Relaxed point defects in InF2I3Rb2 (P4/mmm)

Each is one defect in a periodic cell, named by the atoms that it adds and removes. Nearby atoms may have rearranged, and its site needn't be the most stable one. Unless it was free, the lattice is the bulk crystal's, which may come from another functional.

In in place of one F atom (F11I18In7Rb12, charge +2), loosely relaxed in r2SCAN+rVV10:
48
Lattice="4.2878 -8.5756 0 8.5756 8.5756 0 0 4.2878 14.0002" pbc="T T T"
In 8.525 -4.27 0.011
In 4.3 -3.99 0.012
F 4.159 -1.957 0.009
F 6.391 4.207 -0.001
F 8.597 6.334 -0.001
F 10.625 -0.181 0.055
F 8.838 2.089 0.078
F 10.684 4.268 0.051
In 8.427 -0.103 0.165
In 8.466 4.258 0.151
I 4.283 -4.395 2.714
I 8.55 8.628 2.703
I 4.276 -0.004 2.781
I 4.299 4.325 2.802
I 8.55 0.012 2.887
I 8.568 4.263 2.878
Rb 6.432 -2.167 4.846
Rb 2.164 -2.134 4.807
Rb 2.202 2.14 4.831
Rb 6.391 2.145 4.88
Rb 10.723 2.137 4.9
Rb 6.435 6.438 4.882
I 4.334 -4.315 6.964
I 4.338 -0.011 7.03
I 8.589 0.006 7.033
I 4.323 4.305 7.034
I 8.623 4.288 7.035
I 8.624 8.564 6.988
Rb 10.804 6.397 9.015
Rb 2.234 2.097 9.106
Rb 6.511 -2.149 9.178
Rb 10.767 2.088 9.159
Rb 6.52 2.202 9.17
Rb 6.472 6.444 9.206
I 4.42 -4.477 11.171
I 8.634 0.054 11.216
I 4.337 4.301 11.208
I 4.402 0.069 11.255
I 8.693 4.349 11.323
I 8.717 8.467 11.318
In 10.863 6.353 12.872
F 6.375 -0.049 13.985
F 8.382 2.122 13.996
In 4.214 4.445 13.991
F 2.058 4.511 13.956
F 6.368 4.467 13.998
F 4.205 6.513 13.987
In 8.558 12.679 13.968

In in place of one F atom (F11I18In7Rb12, charge +4), loosely relaxed in r2SCAN+rVV10:
48
Lattice="4.2878 -8.5756 0 8.5756 8.5756 0 0 4.2878 14.0002" pbc="T T T"
In 8.596 -4.173 0.004
F 6.432 -3.722 0.038
F 10.712 3.854 0.109
F 9.048 6.265 0.079
In 8.397 -0.101 0.216
In 4.35 -3.799 0.311
In 8.478 4.297 0.386
I 4.334 -0.068 2.669
I 8.566 8.558 2.682
I 4.312 4.323 2.751
I 4.286 -4.412 2.897
I 8.63 0.047 2.878
I 8.606 4.235 3.061
Rb 6.47 -2.171 4.87
Rb 2.213 -2.102 4.888
Rb 2.275 2.059 4.851
Rb 6.363 2.093 4.9
Rb 6.435 6.415 4.946
Rb 10.761 2.077 5.009
I 4.369 -4.378 6.986
I 8.567 -0.039 6.989
I 4.339 4.264 6.994
I 8.632 8.536 7.036
I 4.385 -0.073 7.097
I 8.587 4.261 7.074
Rb 10.831 6.339 8.829
Rb 6.536 -2.262 9.085
Rb 10.706 2.018 9.051
Rb 2.288 2.083 9.053
Rb 6.447 2.145 9.07
Rb 6.419 6.462 9.167
I 4.305 -4.651 11.233
I 8.454 0.103 11.223
I 4.369 4.235 11.163
I 8.861 4.429 11.384
I 8.833 8.527 11.365
I 4.406 -0.935 11.89
In 10.44 6.55 12.59
F 3.726 2.346 13.84
F 6.372 4.129 13.894
In 4.225 4.496 13.917
F 2.098 4.882 13.881
F 11.026 4.992 13.892
F 4.417 6.578 13.916
F 6.492 8.615 13.906
F 9 2.235 13.958
In 0.206 4.042 13.99
F 8.694 6.413 13.981

In in place of one F atom (F11I18In7Rb12, charge -2), loosely relaxed in r2SCAN+rVV10:
48
Lattice="4.2878 -8.5756 0 8.5756 8.5756 0 0 4.2878 14.0002" pbc="T T T"
In 4.354 -4.325 0.018
F 8.55 -2.161 0.037
F 6.445 0.218 -0.001
F 6.384 4.105 0.036
In 4.307 4.243 0.01
F 6.581 -4.373 0.068
In 8.502 -0.012 0.06
F 10.538 0.047 0.085
In 0.185 0.163 0.121
F 8.644 2.194 0.06
In 8.454 4.431 0.082
F 10.49 4.488 0.128
F 8.274 6.5 0.123
I 4.28 0.022 2.805
I 8.537 -0.017 2.889
I 4.302 4.29 2.861
I 8.498 4.262 2.921
I 4.276 -4.235 3.039
I 8.523 8.476 3.183
Rb 6.436 -2.164 4.803
Rb 2.118 2.149 4.801
Rb 6.406 2.13 4.805
Rb 10.715 2.163 4.847
Rb 2.137 -2.164 4.866
Rb 6.383 6.413 4.903
I 4.298 0.009 6.817
I 4.285 -4.279 6.977
I 8.584 0 7.006
I 4.298 4.299 6.989
I 8.583 4.315 7.025
I 8.55 8.567 7.167
Rb 6.443 -2.175 9.145
Rb 2.172 2.129 9.073
Rb 6.476 2.198 9.087
Rb 10.68 2.182 9.195
Rb 10.725 6.439 9.214
Rb 6.441 6.449 9.261
I 4.396 0.136 10.759
I 4.369 -4.415 10.889
I 4.314 4.308 11.135
I 8.572 0.017 11.174
I 8.51 4.255 11.204
I 8.519 8.619 11.23
In 11.182 6.484 12.819
F 4.734 2.167 13.973
F 2.341 3.767 13.97
In 4.34 4.217 13.975
F 4.256 6.368 13.97

In in place of one F atom (F11I18In7Rb12, charge -4), loosely relaxed in r2SCAN+rVV10:
48
Lattice="4.2878 -8.5756 0 8.5756 8.5756 0 0 4.2878 14.0002" pbc="T T T"
In 4.601 -8.197 0.044
F 1.776 -3.551 0.014
F 8.096 -2.492 0.026
In 8.832 -0.348 0.013
F 8.415 2.642 -0.001
In 8.331 4.715 0.014
F 8.039 6.755 0.014
F 10.742 2.068 1.628
I 4.332 -0.071 2.82
I 4.291 4.161 2.873
I 8.417 4.392 2.857
I 4.492 -4.2 3.04
I 8.438 -0.192 3.104
I 8.714 8.387 3.127
Rb 10.73 2.14 4.283
Rb 6.458 2.084 4.748
Rb 2.236 -2.29 4.816
Rb 2.139 2.062 4.796
Rb 6.42 6.437 4.876
Rb 6.458 -2.233 4.953
I 4.287 -0.076 6.821
I 8.632 4.198 6.831
I 4.308 -4.402 6.987
I 4.313 4.186 6.979
I 8.604 -0.078 7.101
I 8.649 8.479 7.106
Rb 6.457 2.083 9.008
Rb 6.441 -2.259 9.144
Rb 2.179 2.049 9.11
Rb 10.734 2.118 9.086
Rb 6.46 6.393 9.197
Rb 10.736 6.359 9.342
I 4.39 -0.007 10.777
I 8.509 4.166 10.818
I 4.374 -4.442 10.894
I 8.569 -0.096 11.11
I 4.336 4.207 11.064
I 8.511 8.626 11.119
In 10.665 6.298 13.473
F 4.72 2.058 13.901
F 2.502 4.059 13.94
F 6.616 4.303 13.943
F 6.474 -0.681 13.978
In 4.14 -0.14 13.971
In 4.565 4.121 13.959
F 4.576 6.27 13.953
In 4.166 8.344 13.988
F 6.227 8.779 13.96

In in place of one F atom (F11I18In7Rb12, charge +3, atomic moments summing to 0.7 μB), loosely relaxed in r2SCAN+rVV10:
48
Lattice="4.2878 -8.5756 0 8.5756 8.5756 0 0 4.2878 14.0002" pbc="T T T"
In 8.654 -4.193 0.029
F 6.502 -3.757 0.036
F 9.049 -2.09 0.03
F 3.715 -1.921 -0.001
F 6.378 -0.166 0.018
In 4.227 0.188 0.017
F 2.072 0.535 0.032
F 6.526 4.279 0.002
F 9.053 6.275 0.047
In 4.392 -3.84 0.098
In 8.719 8.31 0.118
In 8.462 -0.109 0.168
In 8.586 4.232 0.2
I 4.325 -4.461 2.717
I 4.309 -0.039 2.779
I 4.312 4.303 2.796
I 8.545 8.534 2.809
I 8.613 0.028 2.871
I 8.636 4.225 2.917
Rb 2.219 -2.178 4.838
Rb 6.455 -2.183 4.856
Rb 2.245 2.098 4.873
Rb 6.395 2.112 4.883
Rb 6.418 6.377 4.912
Rb 10.738 2.108 4.952
I 4.346 -4.356 7.016
I 8.592 -0.024 7.011
I 8.585 4.243 7.039
I 4.31 4.256 7.048
I 8.615 8.538 6.988
I 4.331 -0.051 7.086
Rb 10.748 6.374 8.866
Rb 2.232 2.094 9.149
Rb 6.452 2.121 9.144
Rb 10.742 2.082 9.126
Rb 6.531 -2.193 9.16
Rb 6.429 6.429 9.193
I 8.606 0.045 11.245
I 4.318 4.253 11.247
I 4.316 -4.362 11.343
I 8.63 4.272 11.319
I 8.685 8.546 11.318
I 4.405 -0.156 11.408
In 10.591 6.371 12.442
F 8.748 6.357 13.899
F 10.88 4.71 13.979
F 4.405 6.555 13.996
F 10.829 8.094 13.976

In in place of one F atom (F11I18In7Rb12, charge +1, atomic moments summing to 0.6 μB), loosely relaxed in r2SCAN+rVV10:
48
Lattice="4.2878 -8.5756 0 8.5756 8.5756 0 0 4.2878 14.0002" pbc="T T T"
In 8.559 -4.28 0.014
In 4.331 -4.098 0.008
F 8.363 -2.169 0.032
F 4.263 -2.037 0.014
F 10.565 -0.142 0.04
In 4.253 0.1 -0.001
F 2.159 0.162 0.002
F 6.379 0.151 0.011
F 4.313 2.198 0.005
F 8.777 2.151 0.029
F 6.412 4.317 0.018
F 10.702 4.288 0.02
F 8.621 6.49 0.041
In 4.296 -8.527 0.052
In 8.44 -0.072 0.121
In 8.508 4.385 0.086
I 4.293 -4.415 2.732
I 4.299 -0.028 2.805
I 4.291 4.296 2.819
I 8.568 4.259 2.844
I 8.542 0.007 2.88
I 8.565 8.563 2.901
Rb 2.171 -2.16 4.824
Rb 6.436 -2.171 4.837
Rb 2.191 2.101 4.837
Rb 6.401 2.138 4.862
Rb 10.715 2.11 4.882
Rb 6.42 6.425 4.885
I 4.318 -4.312 6.91
I 4.334 -0.025 7.036
I 8.588 -0.012 7.026
I 4.312 4.283 7.018
I 8.6 4.285 7.011
I 8.609 8.55 7.068
Rb 2.214 2.107 9.118
Rb 6.5 2.177 9.14
Rb 10.784 6.38 9.079
Rb 6.491 -2.173 9.18
Rb 10.728 2.132 9.158
Rb 6.453 6.436 9.212
I 4.374 -4.415 11.085
I 8.61 0.014 11.212
I 4.391 0.053 11.228
I 4.321 4.284 11.198
I 8.576 4.295 11.268
I 8.609 8.565 11.271
In 10.893 6.323 12.786
F 6.423 -0.105 13.998

In in place of one F atom (F11I18In7Rb12, charge -1, atomic moments summing to 0.8 μB), loosely relaxed in r2SCAN+rVV10:
48
Lattice="4.2878 -8.5756 0 8.5756 8.5756 0 0 4.2878 14.0002" pbc="T T T"
In 4.338 -4.378 0.017
F 6.519 -4.422 0.045
F 8.533 -2.178 0.046
F 2.283 -0.453 0
F 10.571 0.075 0.048
F 6.426 0.157 0.016
F 4.24 2.067 0
F 8.664 2.204 0.027
F 6.402 4.143 0.031
In 4.295 4.226 0.018
In 4.451 -8.355 0.12
In 8.498 -0.029 0.084
In 8.489 4.461 0.069
F 10.582 4.459 0.052
F 8.349 6.558 0.093
I 4.301 -0.014 2.813
I 4.317 4.287 2.838
I 4.275 -4.268 2.913
I 8.545 -0.007 2.873
I 8.553 4.28 2.865
I 8.545 8.49 3.09
Rb 6.422 -2.158 4.807
Rb 2.135 2.132 4.812
Rb 6.416 2.139 4.817
Rb 2.155 -2.15 4.856
Rb 10.73 2.151 4.854
Rb 6.41 6.418 4.891
I 4.32 0.014 6.891
I 4.307 -4.288 6.954
I 8.573 0.012 7.023
I 4.311 4.295 7.004
I 8.572 4.304 7.025
I 8.56 8.581 7.139
Rb 2.183 2.136 9.116
Rb 6.486 2.199 9.11
Rb 6.444 -2.151 9.17
Rb 10.692 2.181 9.179
Rb 10.754 6.464 9.164
Rb 6.457 6.463 9.259
I 4.346 -4.39 10.976
I 4.421 0.156 10.956
I 8.579 0.014 11.205
I 8.497 4.249 11.234
I 4.308 4.303 11.179
I 8.502 8.675 11.235
In 10.985 6.427 12.701
F 4.613 2.081 13.991
In 4.318 4.192 13.998

In in place of one I atom (F12I17In7Rb12, charge +2), loosely relaxed in r2SCAN+rVV10:
48
Lattice="4.2878 -8.5756 0 8.5756 8.5756 0 0 4.2878 14.0002" pbc="T T T"
F 2.155 -4.265 0.048
In 4.309 -4.342 0.013
In 4.339 -0.029 0.034
F 4.324 2.123 0.044
In 4.312 4.285 0.049
F 6.467 4.289 0.03
In 8.597 4.338 0.025
F 4.304 -6.612 0.063
F 6.443 -4.316 0.073
F 4.325 -2.193 0.104
F 8.7 -2.102 0.083
F 2.129 -0.025 0.07
F 6.497 0.004 0.087
F 10.958 0.011 0.133
F 8.691 2.17 0.125
F 8.584 6.59 0.055
In 11.883 0.074 2.251
I 4.185 -4.665 2.794
I 4.254 -0.04 2.819
I 8.784 0.057 2.804
I 4.285 4.312 2.839
I 8.495 4.6 2.819
Rb 2.203 -2.171 4.836
Rb 6.378 -2.213 4.764
Rb 6.425 2.174 4.808
Rb 2.208 2.143 4.851
Rb 10.512 2.336 5.052
Rb 6.29 6.325 5.093
I 8.513 8.606 6.758
I 4.279 -4.294 6.952
I 4.328 -0.027 6.979
I 8.513 0.003 6.975
I 4.247 4.245 7.088
I 8.484 4.333 7.141
Rb 10.622 6.574 9.046
Rb 6.519 -2.066 9.109
Rb 2.206 2.014 9.086
Rb 10.646 2.017 9.1
Rb 6.397 2.131 9.275
Rb 6.388 6.442 9.342
I 4.276 -4.284 10.698
I 4.275 -0.136 11.244
I 8.715 4.338 11.222
I 8.576 8.673 11.239
I 8.55 0.037 11.265
I 4.202 4.229 11.264
In 4.471 -4.298 13.33
In 8.616 4.315 13.953

In in place of one I atom (F12I17In7Rb12, charge +4), loosely relaxed in r2SCAN+rVV10:
48
Lattice="4.2878 -8.5756 0 8.5756 8.5756 0 0 4.2878 14.0002" pbc="T T T"
F 2.098 -3.979 0.047
F 8.802 6.523 0.02
F 4.372 -6.578 0.123
In 8.563 -4.226 0.102
F 6.42 -4.103 0.122
F 3.97 -2.104 0.068
F 1.97 -0.266 0.075
In 8.617 0.009 0.147
F 4.106 2.172 0.144
F 8.661 -2.107 0.178
F 10.852 -0.073 0.246
F 6.408 0.027 0.234
F 8.786 2.205 0.215
F 6.437 4.237 0.205
In 2.153 -2.158 1.259
I 4.129 -4.268 2.679
I 3.656 -0.154 2.696
I 8.701 4.995 2.691
I 8.566 0.151 2.9
I 4.311 4.214 2.887
Rb 6.405 -2.1 4.821
Rb 10.614 2.259 4.934
Rb 6.383 2.181 4.967
Rb 2.074 2.264 4.972
Rb 6.26 6.508 4.98
Rb 2.11 -2.111 5.294
I 8.463 8.674 6.938
I 4.26 -4.252 7.018
I 4.286 0.053 7.019
I 8.522 0.06 7.016
I 8.461 4.341 7.025
I 4.251 4.31 7.076
Rb 2.157 2.114 9.024
Rb 6.481 -2.019 9.073
Rb 10.53 2.174 9.118
Rb 10.568 6.509 9.11
Rb 6.458 2.181 9.247
Rb 6.373 6.475 9.189
I 4.272 -4.249 10.822
I 8.523 8.725 11.142
I 4.204 -0.056 11.216
I 4.191 4.267 11.176
I 8.566 0.007 11.34
I 8.575 4.413 11.398
In 12.736 4.321 13.459
In 4.376 4.427 13.848
In 8.458 8.49 13.813
In 4.395 -0.151 13.892

In in place of one I atom (F12I17In7Rb12, charge -2), loosely relaxed in r2SCAN+rVV10:
48
Lattice="4.2878 -8.5756 0 8.5756 8.5756 0 0 4.2878 14.0002" pbc="T T T"
F 4.291 -2.147 0.004
F 8.556 -2.144 0.008
In 4.283 -0.002 0.037
In 8.561 -0.005 0.035
F 4.295 -6.407 0.07
F 2.162 0.011 0.08
F 6.422 -0.017 0.052
F 10.68 0.019 0.082
In 8.567 8.575 0.158
I 4.312 -4.225 2.843
I 8.557 4.249 2.787
I 4.256 4.28 2.835
I 4.249 0.001 2.904
I 8.598 -0.014 2.903
I 8.555 8.597 3.117
Rb 2.089 -2.239 4.817
Rb 6.453 -2.084 4.832
Rb 6.422 2.118 4.777
Rb 2.105 2.26 4.84
Rb 10.726 2.271 4.801
Rb 6.451 6.29 4.796
I 4.301 -4.036 6.978
I 8.726 -0.069 7.004
I 4.168 0.077 7.007
I 8.527 4.041 7.018
I 4.28 4.275 7.006
In 8.541 8.578 6.996
Rb 6.428 -2.108 9.217
Rb 6.4 2.093 9.178
Rb 2.078 2.269 9.175
Rb 10.745 2.259 9.189
Rb 6.428 6.293 9.176
Rb 10.683 6.325 9.181
I 8.548 8.557 10.884
I 4.221 0.023 11.098
I 8.586 0.002 11.095
I 4.281 -4.237 11.203
I 8.533 4.235 11.165
I 4.269 4.271 11.161
In 8.559 8.574 13.837
F 2.156 -0.02 13.923
F 6.414 0.016 13.94
F 8.551 6.407 13.939
F 6.39 8.563 13.922
In 4.276 0.002 13.969
In 8.555 -0.002 13.961
F 4.284 6.428 13.988
F 8.567 10.719 13.987

In in place of one I atom (F12I17In7Rb12, charge +1, atomic moments summing to 0.7 μB), loosely relaxed in r2SCAN+rVV10:
48
Lattice="4.2878 -8.5756 0 8.5756 8.5756 0 0 4.2878 14.0002" pbc="T T T"
F 6.434 -4.353 0.044
F 2.267 -0.075 0.028
In 4.372 -0.021 0.008
F 4.322 2.109 0.027
In 4.302 4.245 0.025
F 6.443 4.189 0.014
In 8.578 4.196 0.001
F 10.732 4.242 0.039
F 4.188 -6.443 0.141
F 4.371 -2.168 0.05
F 8.629 -2.18 0.053
F 6.483 -0.033 0.091
F 8.623 2.083 0.077
F 10.724 0.103 0.167
In 11.931 0.935 2.071
I 4.25 -4.342 2.821
I 4.225 -0.016 2.827
I 8.604 0.031 2.848
I 4.288 4.277 2.824
I 8.587 4.363 2.83
Rb 6.431 -2.152 4.811
Rb 2.143 -2.141 4.832
Rb 2.161 2.147 4.829
Rb 6.401 2.155 4.83
Rb 6.389 6.426 4.858
Rb 10.574 2.276 5.072
I 8.555 8.596 6.86
I 4.285 -4.261 6.991
I 4.285 -0.022 6.995
I 8.567 -0.018 7.013
I 4.282 4.274 6.987
I 8.529 4.341 7.077
Rb 6.487 -2.143 9.149
Rb 2.187 2.084 9.129
Rb 10.693 6.457 9.12
Rb 6.429 2.128 9.212
Rb 10.688 2.075 9.171
Rb 6.41 6.432 9.223
I 4.302 -4.312 10.991
I 4.275 -0.068 11.202
I 8.562 -0.003 11.232
I 4.301 4.25 11.211
I 8.64 4.267 11.218
I 8.598 8.555 11.183
In 0.176 4.118 13.689
In 4.302 0.012 13.972
In 8.587 4.231 13.989
F 8.556 10.59 13.999

In in place of one I atom (F12I17In7Rb12, charge +3, atomic moments summing to 0.7 μB), loosely relaxed in r2SCAN+rVV10:
48
Lattice="4.2878 -8.5756 0 8.5756 8.5756 0 0 4.2878 14.0002" pbc="T T T"
F 4.336 -6.531 0.124
In 8.521 -4.219 0.052
F 6.38 -4.057 0.077
F 2.086 -3.971 0.127
F 8.664 -2.095 0.083
In 8.631 0.024 0.08
F 6.452 0.051 0.118
F 4.073 2.202 0.07
F 8.791 2.182 0.102
F 6.378 4.22 0.089
F 8.737 6.542 0.101
F 3.968 -2.095 0.156
F 1.984 -0.173 0.151
F 10.853 -0.046 0.218
In 2.093 -2.095 1.438
I 4.182 -4.337 2.759
I 4.091 0.022 2.774
I 4.255 4.287 2.845
I 8.506 4.544 2.755
I 8.596 0.116 2.853
Rb 6.406 -2.103 4.815
Rb 2.114 2.239 4.925
Rb 6.381 2.198 4.891
Rb 10.614 2.234 4.911
Rb 6.305 6.467 4.92
Rb 2.117 -2.128 5.135
I 8.477 8.648 6.916
I 4.26 -4.257 7.002
I 4.279 0.041 7.023
I 8.517 0.054 7.009
I 8.473 4.342 7.038
I 4.255 4.315 7.087
Rb 6.468 -2.031 9.093
Rb 2.157 2.115 9.065
Rb 10.557 2.144 9.114
Rb 10.57 6.519 9.12
Rb 6.378 6.472 9.23
Rb 6.426 2.185 9.25
I 4.263 -4.245 10.847
I 4.197 -0.052 11.248
I 4.17 4.268 11.247
I 8.52 8.726 11.208
I 8.523 0.021 11.273
I 8.615 4.379 11.31
In 4.207 -4.238 13.494
In 4.356 4.414 13.949
In 8.458 8.533 13.918
In 4.319 -0.079 13.959

In in place of one I atom (F12I17In7Rb12, charge -1, atomic moments summing to 0.3 μB), loosely relaxed in r2SCAN+rVV10:
48
Lattice="4.2878 -8.5756 0 8.5756 8.5756 0 0 4.2878 14.0002" pbc="T T T"
F 4.292 -2.146 0.012
F 8.55 -2.146 0
In 8.558 -0.004 0.039
F 4.296 -6.409 0.083
F 2.162 0.009 0.112
In 4.28 -0.003 0.052
F 6.416 -0.017 0.062
F 10.679 0.016 0.104
In 8.565 8.574 0.176
I 4.327 -4.243 2.824
I 4.245 4.272 2.795
I 8.541 4.264 2.753
I 4.269 0.006 2.898
I 8.569 -0.016 2.897
I 8.552 8.595 3.145
Rb 2.124 -2.259 4.743
Rb 10.677 2.3 4.716
Rb 6.413 6.278 4.713
Rb 6.435 -2.109 4.832
Rb 2.147 2.25 4.789
Rb 6.435 2.151 4.771
I 4.291 -4.214 6.985
I 4.102 0.019 7.004
I 8.897 -0.008 6.995
I 8.536 4.211 7.011
I 4.27 4.289 7.001
In 8.481 8.576 6.995
Rb 6.408 -2.144 9.226
Rb 6.411 2.115 9.175
Rb 10.732 6.317 9.247
Rb 2.123 2.266 9.251
Rb 10.714 2.296 9.285
Rb 6.391 6.287 9.251
I 8.548 8.558 10.851
I 4.256 0.021 11.106
I 8.566 -0.004 11.102
I 4.303 -4.24 11.234
I 4.276 4.275 11.204
I 8.52 4.256 11.184
In 8.557 8.574 13.817
F 2.153 -0.019 13.9
F 6.417 0.014 13.93
In 8.553 -0.003 13.948
F 8.545 6.408 13.928
F 6.385 8.567 13.891
In 4.274 0 13.965
F 4.282 6.428 13.988
F 8.565 10.719 13.984

In in place of one Rb atom (F12I18In7Rb11, charge +2), loosely relaxed in r2SCAN+rVV10:
48
Lattice="4.2878 -8.5756 0 8.5756 8.5756 0 0 4.2878 14.0002" pbc="T T T"
F 4.303 -2.151 0.089
F 8.477 -2.136 0.135
In 8.583 0.023 0.115
F 6.437 0.106 0.112
F 8.582 2.141 0.143
F 6.414 4.228 0.149
F 10.719 4.189 0.124
In 8.57 4.26 0.104
F 8.667 6.421 0.138
F 4.618 -6.448 0.173
F 6.419 -4.611 0.186
F 10.736 0.043 0.157
F 2.155 0.31 0.193
F 3.953 2.155 0.187
In 2.14 2.141 1.605
I 4.398 -4.372 2.743
I 4.185 0.077 2.749
I 4.094 4.089 2.778
I 8.768 8.776 2.769
I 8.584 -0.095 2.913
I 8.56 4.382 2.903
Rb 6.385 2.125 4.94
Rb 10.764 2.174 4.932
Rb 6.422 -2.245 5.006
Rb 2.15 -2.042 4.997
Rb 6.423 6.43 4.979
I 8.531 8.569 7.036
I 4.231 -4.26 7.072
I 4.325 -0.003 7.057
I 8.583 0.005 7.086
I 4.325 4.309 7.069
I 8.585 4.276 7.063
Rb 2.112 2.123 8.928
Rb 6.44 -2.156 9.13
Rb 10.721 2.139 9.203
Rb 6.464 2.184 9.169
Rb 6.505 6.428 9.247
Rb 10.636 6.459 9.227
I 4.331 -4.264 11.221
I 4.3 0.015 11.202
I 8.541 -0.035 11.237
I 4.237 4.266 11.217
I 8.59 4.251 11.331
I 8.58 8.641 11.322
In 4.213 0.035 13.902
In 8.627 0.074 13.931
In 4.364 4.245 13.917
In 8.523 12.782 13.915

In in place of one Rb atom (F12I18In7Rb11, charge +3, atomic moments summing to 0.6 μB), loosely relaxed in r2SCAN+rVV10:
48
Lattice="4.2878 -8.5756 0 8.5756 8.5756 0 0 4.2878 14.0002" pbc="T T T"
F 4.303 -2.15 0.077
F 8.458 -2.124 0.133
In 8.58 0.034 0.114
F 10.732 0.017 0.148
F 6.439 0.128 0.094
F 8.58 2.145 0.14
F 10.713 4.165 0.11
F 6.42 4.26 0.141
In 8.571 4.254 0.104
F 8.69 6.412 0.133
F 4.606 -6.448 0.171
F 6.417 -4.602 0.182
F 2.157 0.307 0.185
F 3.965 2.155 0.191
In 2.137 2.14 1.566
I 4.405 -4.38 2.755
I 4.182 0.079 2.762
I 4.077 4.077 2.794
I 8.787 8.78 2.782
I 8.579 -0.076 2.902
I 8.572 4.36 2.895
Rb 6.416 -2.231 4.924
Rb 2.145 -2.05 4.925
Rb 6.407 2.127 4.864
Rb 10.748 2.165 4.855
Rb 6.432 6.426 4.871
I 4.326 0.011 7.04
I 4.342 4.303 7.046
I 8.512 8.565 7.029
I 4.213 -4.283 7.052
I 8.59 -0.009 7.08
I 8.592 4.298 7.063
Rb 2.113 2.127 9.061
Rb 6.432 -2.161 9.172
Rb 6.465 2.18 9.241
Rb 10.717 2.141 9.279
Rb 6.49 6.425 9.337
Rb 10.658 6.462 9.282
I 4.324 -4.258 11.216
I 4.309 0.01 11.204
I 8.535 -0.041 11.238
I 4.228 4.272 11.217
I 8.6 4.262 11.334
I 8.582 8.64 11.325
In 4.194 0.042 13.923
In 4.379 4.237 13.939
In 8.512 12.761 13.94
In 8.638 0.099 13.96

In in place of one Rb atom (F12I18In7Rb11, charge +1, atomic moments summing to 0.7 μB), relaxed in r2SCAN+rVV10:
48
Lattice="4.2878 -8.5756 0 8.5756 8.5756 0 0 4.2878 14.0002" pbc="T T T"
In 8.629 -4.208 0.005
F 4.305 -2.146 0.031
F 6.43 0.14 0.047
F 8.444 -2.115 0.067
In 8.566 0.03 0.085
F 10.708 -0.007 0.065
F 8.58 2.144 0.084
F 10.723 4.15 0.059
F 6.439 4.287 0.066
In 8.586 4.26 0.072
F 8.706 6.404 0.071
F 4.532 -6.448 0.184
F 6.426 -4.523 0.192
F 2.148 0.232 0.196
F 4.043 2.161 0.196
In 2.135 2.139 1.738
I 4.296 -4.269 2.801
I 4.279 -0.025 2.802
I 4.272 4.268 2.822
I 8.583 8.594 2.809
I 8.56 -0.023 2.88
I 8.581 4.311 2.871
Rb 6.363 2.129 4.924
Rb 10.788 2.165 4.919
Rb 6.439 -2.248 4.975
Rb 2.127 -2.035 4.972
Rb 6.43 6.428 4.954
I 8.582 4.27 7.048
I 4.237 -4.255 7.09
I 4.322 -0.019 7.07
I 8.579 0.006 7.073
I 4.334 4.314 7.084
I 8.533 8.549 7.054
Rb 2.127 2.127 8.99
Rb 6.429 -2.147 9.153
Rb 10.724 2.144 9.217
Rb 6.445 2.167 9.193
Rb 6.47 6.429 9.241
Rb 10.686 6.441 9.22
I 4.323 -4.267 11.239
I 4.306 0.005 11.229
I 4.232 4.28 11.239
I 8.548 -0.031 11.268
I 8.584 4.271 11.288
I 8.592 8.624 11.281
In 4.228 0.029 13.974
In 4.346 4.258 13.979
In 8.521 12.781 13.985
